Relaxed structures from a DFT study of gaseous RuCp(CO); name: carbonyl(cyclopentadienyl)ruthenium

They can include metastable forms and fragments. An ion may have rearranged or come apart. Learned potentials proposed many of the starting structures.

The neutral form of RuCp(CO) (6 C, 5 H, 1 O and 1 Ru atoms, doublet), relaxed in ωB97X-D3(BJ):
13
pbc="F F F"
Ru 0.038 1.219 0.202
C 0.137 -0.86 0.75
C -0.894 -0.662 -0.258
C -0.257 -0.248 -1.462
C 1.145 -0.133 -1.19
C 1.394 -0.564 0.153
H -0.023 -1.232 1.761
H -1.957 -0.862 -0.13
H -0.75 -0.032 -2.409
H 1.906 0.175 -1.907
H 2.367 -0.626 0.64
C -1.164 1.796 1.515
O -1.941 2.029 2.335

The cation of RuCp(CO) (6 C, 5 H, 1 O and 1 Ru atoms, charge +1, singlet), relaxed in ωB97X-D3(BJ):
13
pbc="F F F"
Ru 0.27 1.068 0.419
C 0.277 -1.005 0.784
C -0.842 -0.657 -0.042
C -0.333 -0.067 -1.247
C 1.108 -0.148 -1.197
C 1.479 -0.717 0.035
H 0.23 -1.459 1.774
H -1.894 -0.784 0.215
H -0.927 0.316 -2.078
H 1.791 0.233 -1.959
H 2.5 -0.857 0.396
C -1.332 1.876 1.238
O -2.327 2.2 1.663

The anion of RuCp(CO) (6 C, 5 H, 1 O and 1 Ru atoms, charge -1, triplet), relaxed in ωB97X-D3(BJ):
13
pbc="F F F"
Ru 0.036 1.052 0.714
C 1.213 0.067 -1.045
C 1.456 -0.693 0.134
C 0.207 -1.225 0.592
C -0.804 -0.77 -0.313
C -0.184 0.019 -1.336
H 1.967 0.602 -1.625
H 2.428 -0.85 0.603
H 0.06 -1.887 1.445
H -1.867 -1.01 -0.253
H -0.682 0.477 -2.19
C -1.408 1.889 1.433
O -2.423 2.33 1.842
